Relaxed structures from a DFT study of these cases:
- a 2-atom Co cluster on bare TiN(100)
- a single Co adatom on bare TiN(100)
- a 3-atom Co cluster on bare TiN(100)
- a 4-atom Co cluster on bare TiN(100)
- a 5-atom Co cluster on bare TiN(100)
- a 6-atom Co cluster on bare TiN(100)

They can include metastable forms and reference structures, such as a clean host or a free molecule. Learned potentials proposed many of the starting structures, and made any amorphous part.

A slab (Co6N52Ti52, net moment 9.7 μB), relaxed in r2SCAN+rVV10 with the first 52 atoms held:
110
Lattice="10.77 0 0 0 10.77 0 0 0 24.9" pbc="T T F"
N 0 0 2
Ti 2.071 0.414 2
N 4.142 0.828 2
Ti 6.214 1.243 2
N 8.285 1.657 2
Ti 10.356 2.071 2
N 1.657 2.485 2
Ti 3.728 2.9 2
N 5.799 3.314 2
Ti 7.87 3.728 2
N 9.942 4.142 2
Ti 1.243 4.556 2
N 3.314 4.971 2
Ti 5.385 5.385 2
N 7.456 5.799 2
Ti 9.527 6.214 2
N 0.828 6.628 2
Ti 2.9 7.042 2
N 4.971 7.456 2
Ti 7.042 7.87 2
N 9.113 8.285 2
Ti 0.414 8.699 2
N 2.485 9.113 2
Ti 4.556 9.527 2
N 6.628 9.942 2
Ti 8.699 10.356 2
Ti 0 0 4.112
N 2.071 0.414 4.112
Ti 4.142 0.828 4.112
N 6.214 1.243 4.112
Ti 8.285 1.657 4.112
N 10.356 2.071 4.112
Ti 1.657 2.485 4.112
N 3.728 2.9 4.112
Ti 5.799 3.314 4.112
N 7.87 3.728 4.112
Ti 9.942 4.142 4.112
N 1.243 4.556 4.112
Ti 3.314 4.971 4.112
N 5.385 5.385 4.112
Ti 7.456 5.799 4.112
N 9.527 6.214 4.112
Ti 0.828 6.628 4.112
N 2.9 7.042 4.112
Ti 4.971 7.456 4.112
N 7.042 7.87 4.112
Ti 9.113 8.285 4.112
N 0.414 8.699 4.112
Ti 2.485 9.113 4.112
N 4.556 9.527 4.112
Ti 6.628 9.942 4.112
N 8.699 10.356 4.112
N 0 0.003 6.24
Ti 2.069 0.401 6.239
N 4.142 0.828 6.245
Ti 6.214 1.241 6.225
N 8.284 1.654 6.244
Ti 10.356 2.069 6.21
Ti 3.726 2.899 6.219
N 5.8 3.312 6.236
Ti 7.873 3.727 6.215
Ti 5.377 5.382 6.212
N 7.451 5.798 6.243
Ti 9.525 6.219 6.242
N 0.829 6.624 6.21
Ti 2.898 7.045 6.246
N 4.975 7.457 6.244
Ti 7.048 7.874 6.208
Ti 0.412 8.705 6.228
Ti 4.556 9.53 6.214
N 6.629 9.943 6.243
Ti 8.708 10.347 6.244
N 1.658 2.479 6.259
N 9.939 4.141 6.266
Ti 1.246 4.552 6.256
N 3.315 4.969 6.27
N 9.106 8.285 6.257
N 2.493 9.116 6.257
Ti 4.177 0.848 8.245
Ti 8.257 1.675 8.246
Ti 5.806 3.305 8.236
Ti 7.411 5.776 8.243
Ti 0.827 6.626 8.249
Ti 5.017 7.463 8.242
N 0.419 8.679 8.216
Ti 6.598 9.949 8.242
Ti 10.752 0.054 8.309
Ti 1.67 2.477 8.266
Ti 9.898 4.093 8.318
N 1.25 4.514 8.338
Ti 3.376 4.94 8.329
Ti 9.051 8.27 8.343
Ti 2.548 9.128 8.345
N 6.21 1.245 8.394
N 10.341 2.078 8.361
N 3.746 2.894 8.381
N 7.858 3.721 8.392
N 5.388 5.377 8.391
N 9.482 6.21 8.356
N 2.942 7.054 8.354
N 7.031 7.869 8.375
N 4.576 9.533 8.379
N 2.09 0.432 8.472
N 8.675 10.372 8.468
Co 1.147 5.063 10.103
Co 0.483 8.404 10.122
Co 9.993 6.447 10.191
Co 2.392 7.074 10.186
Co 9.532 9.941 10.261
Co 1.45 10.502 10.261

A slab (Co6N52Ti52, net moment 9.4 μB), relaxed in r2SCAN+rVV10 with the first 52 atoms held:
110
Lattice="10.77 0 0 0 10.77 0 0 0 24.9" pbc="T T F"
N 0 0 2
Ti 2.071 0.414 2
N 4.142 0.828 2
Ti 6.214 1.243 2
N 8.285 1.657 2
Ti 10.356 2.071 2
N 1.657 2.485 2
Ti 3.728 2.9 2
N 5.799 3.314 2
Ti 7.87 3.728 2
N 9.942 4.142 2
Ti 1.243 4.556 2
N 3.314 4.971 2
Ti 5.385 5.385 2
N 7.456 5.799 2
Ti 9.527 6.214 2
N 0.828 6.628 2
Ti 2.9 7.042 2
N 4.971 7.456 2
Ti 7.042 7.87 2
N 9.113 8.285 2
Ti 0.414 8.699 2
N 2.485 9.113 2
Ti 4.556 9.527 2
N 6.628 9.942 2
Ti 8.699 10.356 2
Ti 0 0 4.112
N 2.071 0.414 4.112
Ti 4.142 0.828 4.112
N 6.214 1.243 4.112
Ti 8.285 1.657 4.112
N 10.356 2.071 4.112
Ti 1.657 2.485 4.112
N 3.728 2.9 4.112
Ti 5.799 3.314 4.112
N 7.87 3.728 4.112
Ti 9.942 4.142 4.112
N 1.243 4.556 4.112
Ti 3.314 4.971 4.112
N 5.385 5.385 4.112
Ti 7.456 5.799 4.112
N 9.527 6.214 4.112
Ti 0.828 6.628 4.112
N 2.9 7.042 4.112
Ti 4.971 7.456 4.112
N 7.042 7.87 4.112
Ti 9.113 8.285 4.112
N 0.414 8.699 4.112
Ti 2.485 9.113 4.112
N 4.556 9.527 4.112
Ti 6.628 9.942 4.112
N 8.699 10.356 4.112
N -0.001 -0.001 6.219
Ti 2.073 0.417 6.248
Ti 6.217 1.244 6.207
Ti 10.355 2.074 6.248
Ti 3.723 2.897 6.222
N 5.798 3.315 6.239
Ti 7.876 3.724 6.223
Ti 1.243 4.546 6.217
N 3.316 4.972 6.239
Ti 5.388 5.384 6.221
N 7.457 5.797 6.239
Ti 9.526 6.219 6.212
Ti 2.9 7.043 6.215
N 4.973 7.456 6.239
Ti 7.044 7.871 6.221
Ti 4.546 9.529 6.217
N 4.145 0.831 6.262
N 8.28 1.659 6.272
N 1.659 2.489 6.268
N 9.941 4.146 6.263
N 0.831 6.621 6.255
N 9.11 8.281 6.271
Ti 0.418 8.694 6.256
N 2.488 9.109 6.271
N 6.62 9.941 6.256
Ti 8.693 10.355 6.257
Ti 5.788 3.326 8.236
Ti 3.329 4.982 8.236
Ti 7.447 5.788 8.238
Ti 4.981 7.443 8.237
Ti 0.003 0.006 8.255
N 2.099 0.423 8.28
Ti 4.17 0.841 8.285
Ti 8.23 1.693 8.347
N 10.352 2.099 8.279
Ti 9.931 4.169 8.287
Ti 0.842 6.588 8.265
Ti 9.082 8.238 8.342
N 0.42 8.656 8.305
Ti 2.538 9.076 8.348
Ti 6.587 9.93 8.266
N 8.655 10.345 8.306
N 6.203 1.252 8.387
Ti 1.701 2.551 8.367
N 3.744 2.918 8.37
N 7.856 3.739 8.38
N 1.255 4.57 8.375
N 5.387 5.386 8.388
N 9.519 6.204 8.388
N 2.914 7.032 8.382
N 7.031 7.858 8.383
N 4.564 9.516 8.384
Co 1.735 0.36 10.118
Co 10.432 1.743 10.118
Co 0.35 9.13 10.113
Co 9.12 10.457 10.113
Co 1.472 2.215 11.367
Co 0.045 0.065 11.629

A slab (Co6N52Ti52, net moment 8.8 μB), relaxed in r2SCAN+rVV10 with the first 52 atoms held:
110
Lattice="10.77 0 0 0 10.77 0 0 0 24.9" pbc="T T F"
N 0 0 2
Ti 2.071 0.414 2
N 4.142 0.828 2
Ti 6.214 1.243 2
N 8.285 1.657 2
Ti 10.356 2.071 2
N 1.657 2.485 2
Ti 3.728 2.9 2
N 5.799 3.314 2
Ti 7.87 3.728 2
N 9.942 4.142 2
Ti 1.243 4.556 2
N 3.314 4.971 2
Ti 5.385 5.385 2
N 7.456 5.799 2
Ti 9.527 6.214 2
N 0.828 6.628 2
Ti 2.9 7.042 2
N 4.971 7.456 2
Ti 7.042 7.87 2
N 9.113 8.285 2
Ti 0.414 8.699 2
N 2.485 9.113 2
Ti 4.556 9.527 2
N 6.628 9.942 2
Ti 8.699 10.356 2
Ti 0 0 4.112
N 2.071 0.414 4.112
Ti 4.142 0.828 4.112
N 6.214 1.243 4.112
Ti 8.285 1.657 4.112
N 10.356 2.071 4.112
Ti 1.657 2.485 4.112
N 3.728 2.9 4.112
Ti 5.799 3.314 4.112
N 7.87 3.728 4.112
Ti 9.942 4.142 4.112
N 1.243 4.556 4.112
Ti 3.314 4.971 4.112
N 5.385 5.385 4.112
Ti 7.456 5.799 4.112
N 9.527 6.214 4.112
Ti 0.828 6.628 4.112
N 2.9 7.042 4.112
Ti 4.971 7.456 4.112
N 7.042 7.87 4.112
Ti 9.113 8.285 4.112
N 0.414 8.699 4.112
Ti 2.485 9.113 4.112
N 4.556 9.527 4.112
Ti 6.628 9.942 4.112
N 8.699 10.356 4.112
Ti 2.075 0.418 6.245
Ti 6.217 1.245 6.207
Ti 10.355 2.076 6.245
Ti 3.723 2.897 6.221
N 5.798 3.315 6.24
Ti 7.876 3.724 6.224
Ti 1.243 4.547 6.217
N 3.316 4.971 6.24
Ti 5.388 5.384 6.223
N 7.457 5.797 6.24
Ti 9.526 6.219 6.212
Ti 2.9 7.042 6.216
N 4.972 7.455 6.239
Ti 7.043 7.87 6.221
Ti 4.545 9.53 6.219
N 10.768 10.767 6.219
N 4.146 0.831 6.263
N 8.279 1.659 6.27
N 1.661 2.491 6.267
N 9.942 4.147 6.263
N 0.831 6.62 6.254
N 9.11 8.282 6.272
Ti 0.421 8.691 6.255
N 2.488 9.108 6.269
N 6.62 9.941 6.254
Ti 8.69 10.357 6.256
Ti 5.791 3.327 8.238
Ti 3.329 4.978 8.238
Ti 7.447 5.79 8.24
Ti 4.981 7.441 8.239
Ti 0 0.001 8.258
N 2.103 0.424 8.26
Ti 4.167 0.846 8.291
N 10.352 2.105 8.26
Ti 9.933 4.17 8.292
Ti 0.842 6.588 8.263
Ti 9.081 8.24 8.334
N 0.421 8.655 8.314
Ti 6.585 9.93 8.262
N 8.653 10.344 8.315
N 6.203 1.251 8.383
Ti 8.231 1.69 8.355
Ti 1.693 2.539 8.387
N 3.745 2.917 8.371
N 7.855 3.739 8.377
N 1.255 4.57 8.375
N 5.387 5.386 8.389
N 9.52 6.204 8.39
N 2.913 7.032 8.38
N 7.031 7.86 8.387
Ti 2.536 9.075 8.355
N 4.564 9.515 8.381
Co 1.756 0.35 10.08
Co 10.413 1.755 10.08
Co 0.374 9.178 10.121
Co 9.158 10.5 10.121
Co 1.484 2.232 11.349
Co 0.098 0.147 11.641

A slab (Co6N52Ti52, net moment 7.6 μB), relaxed in RPBE with the first 52 atoms held:
110
Lattice="10.77 0 0 0 10.77 0 0 0 24.9" pbc="T T F"
N 0 0 2
Ti 2.071 0.414 2
N 4.142 0.828 2
Ti 6.214 1.243 2
N 8.285 1.657 2
Ti 10.356 2.071 2
N 1.657 2.485 2
Ti 3.728 2.9 2
N 5.799 3.314 2
Ti 7.87 3.728 2
N 9.942 4.142 2
Ti 1.243 4.556 2
N 3.314 4.971 2
Ti 5.385 5.385 2
N 7.456 5.799 2
Ti 9.527 6.214 2
N 0.828 6.628 2
Ti 2.9 7.042 2
N 4.971 7.456 2
Ti 7.042 7.87 2
N 9.113 8.285 2
Ti 0.414 8.699 2
N 2.485 9.113 2
Ti 4.556 9.527 2
N 6.628 9.942 2
Ti 8.699 10.356 2
Ti 0 0 4.112
N 2.071 0.414 4.112
Ti 4.142 0.828 4.112
N 6.214 1.243 4.112
Ti 8.285 1.657 4.112
N 10.356 2.071 4.112
Ti 1.657 2.485 4.112
N 3.728 2.9 4.112
Ti 5.799 3.314 4.112
N 7.87 3.728 4.112
Ti 9.942 4.142 4.112
N 1.243 4.556 4.112
Ti 3.314 4.971 4.112
N 5.385 5.385 4.112
Ti 7.456 5.799 4.112
N 9.527 6.214 4.112
Ti 0.828 6.628 4.112
N 2.9 7.042 4.112
Ti 4.971 7.456 4.112
N 7.042 7.87 4.112
Ti 9.113 8.285 4.112
N 0.414 8.699 4.112
Ti 2.485 9.113 4.112
N 4.556 9.527 4.112
Ti 6.628 9.942 4.112
N 8.699 10.356 4.112
Ti 6.224 1.236 6.247
Ti 3.718 2.907 6.247
N 0 0 6.288
Ti 2.067 0.414 6.301
N 4.139 0.822 6.256
N 8.291 1.657 6.299
Ti 10.356 2.071 6.258
N 1.651 2.485 6.299
N 5.803 3.32 6.256
Ti 7.874 3.728 6.301
N 9.942 4.143 6.287
Ti 1.243 4.556 6.26
N 3.31 4.979 6.3
Ti 5.384 5.389 6.302
N 7.457 5.798 6.305
Ti 9.523 6.21 6.266
N 0.827 6.63 6.276
Ti 2.903 7.048 6.263
N 4.971 7.456 6.307
Ti 7.038 7.864 6.263
N 9.114 8.283 6.276
Ti 0.419 8.702 6.266
N 2.485 9.114 6.305
Ti 4.558 9.523 6.301
N 6.631 9.934 6.3
Ti 8.698 10.357 6.26
Ti 4.145 0.831 8.337
N 6.235 1.228 8.334
N 3.707 2.914 8.334
Ti 5.796 3.312 8.337
Ti 9.968 4.152 8.322
Ti 0.813 6.629 8.305
Ti 9.129 8.283 8.305
Ti 10.744 10.76 8.323
Ti 8.331 1.628 8.371
Ti 1.611 2.515 8.371
Ti 3.256 5.005 8.375
Ti 7.497 5.845 8.362
Ti 4.971 7.456 8.358
Ti 2.444 9.068 8.362
Ti 6.686 9.907 8.375
N 2.029 0.409 8.479
N 10.356 2.071 8.476
N 7.913 3.733 8.479
N 1.232 4.569 8.487
N 5.375 5.419 8.467
N 9.535 6.22 8.479
N 2.881 7.046 8.478
N 7.061 7.867 8.478
N 0.407 8.692 8.479
N 4.566 9.493 8.467
N 8.709 10.343 8.487
Co 5.941 1.416 10.212
Co 4 2.727 10.212
Co 2.676 0.691 10.264
Co 7.266 3.452 10.264
Co 5.346 4.751 10.252
Co 4.595 10.162 10.252

A slab (Co6N52Ti52, net moment 8.8 μB), relaxed in RPBE with the first 52 atoms held:
110
Lattice="10.77 0 0 0 10.77 0 0 0 24.9" pbc="T T F"
N 0 0 2
Ti 2.071 0.414 2
N 4.142 0.828 2
Ti 6.214 1.243 2
N 8.285 1.657 2
Ti 10.356 2.071 2
N 1.657 2.485 2
Ti 3.728 2.9 2
N 5.799 3.314 2
Ti 7.87 3.728 2
N 9.942 4.142 2
Ti 1.243 4.556 2
N 3.314 4.971 2
Ti 5.385 5.385 2
N 7.456 5.799 2
Ti 9.527 6.214 2
N 0.828 6.628 2
Ti 2.9 7.042 2
N 4.971 7.456 2
Ti 7.042 7.87 2
N 9.113 8.285 2
Ti 0.414 8.699 2
N 2.485 9.113 2
Ti 4.556 9.527 2
N 6.628 9.942 2
Ti 8.699 10.356 2
Ti 0 0 4.112
N 2.071 0.414 4.112
Ti 4.142 0.828 4.112
N 6.214 1.243 4.112
Ti 8.285 1.657 4.112
N 10.356 2.071 4.112
Ti 1.657 2.485 4.112
N 3.728 2.9 4.112
Ti 5.799 3.314 4.112
N 7.87 3.728 4.112
Ti 9.942 4.142 4.112
N 1.243 4.556 4.112
Ti 3.314 4.971 4.112
N 5.385 5.385 4.112
Ti 7.456 5.799 4.112
N 9.527 6.214 4.112
Ti 0.828 6.628 4.112
N 2.9 7.042 4.112
Ti 4.971 7.456 4.112
N 7.042 7.87 4.112
Ti 9.113 8.285 4.112
N 0.414 8.699 4.112
Ti 2.485 9.113 4.112
N 4.556 9.527 4.112
Ti 6.628 9.942 4.112
N 8.699 10.356 4.112
Ti 2.072 0.418 6.294
N 4.144 0.83 6.3
Ti 6.215 1.245 6.251
N 8.28 1.66 6.309
Ti 10.356 2.074 6.294
N 1.659 2.488 6.309
Ti 3.722 2.898 6.268
N 5.797 3.315 6.274
Ti 7.874 3.727 6.265
N 9.941 4.144 6.301
Ti 1.244 4.546 6.26
N 3.315 4.971 6.275
Ti 5.387 5.384 6.265
N 7.457 5.798 6.275
Ti 9.527 6.216 6.255
N 0.831 6.622 6.296
Ti 2.9 7.04 6.258
N 4.972 7.455 6.275
Ti 7.041 7.87 6.263
N 9.111 8.282 6.306
Ti 0.419 8.694 6.301
N 2.489 9.11 6.308
Ti 4.549 9.529 6.258
N 6.622 9.941 6.296
Ti 8.693 10.357 6.302
N 10.768 10.768 6.27
Ti 4.173 0.84 8.349
Ti 5.788 3.326 8.3
Ti 3.328 4.981 8.301
Ti 7.446 5.79 8.303
Ti 0.84 6.591 8.337
Ti 4.982 7.442 8.302
Ti 6.591 9.931 8.337
Ti 10.767 10.766 8.346
N 2.1 0.418 8.37
Ti 8.226 1.696 8.403
N 10.349 2.099 8.369
Ti 1.701 2.55 8.438
Ti 9.93 4.173 8.351
Ti 9.077 8.232 8.385
N 0.42 8.659 8.383
Ti 2.542 9.072 8.404
N 8.659 10.346 8.384
N 6.203 1.253 8.474
N 3.745 2.916 8.462
N 7.855 3.74 8.466
N 1.253 4.571 8.468
N 5.387 5.385 8.476
N 9.518 6.204 8.479
N 2.915 7.031 8.468
N 7.03 7.858 8.474
N 4.566 9.516 8.471
Co 1.755 0.344 10.23
Co 10.409 1.753 10.229
Co 0.367 9.104 10.216
Co 9.092 10.463 10.217
Co 1.461 2.197 11.478
Co 0.039 0.058 11.766
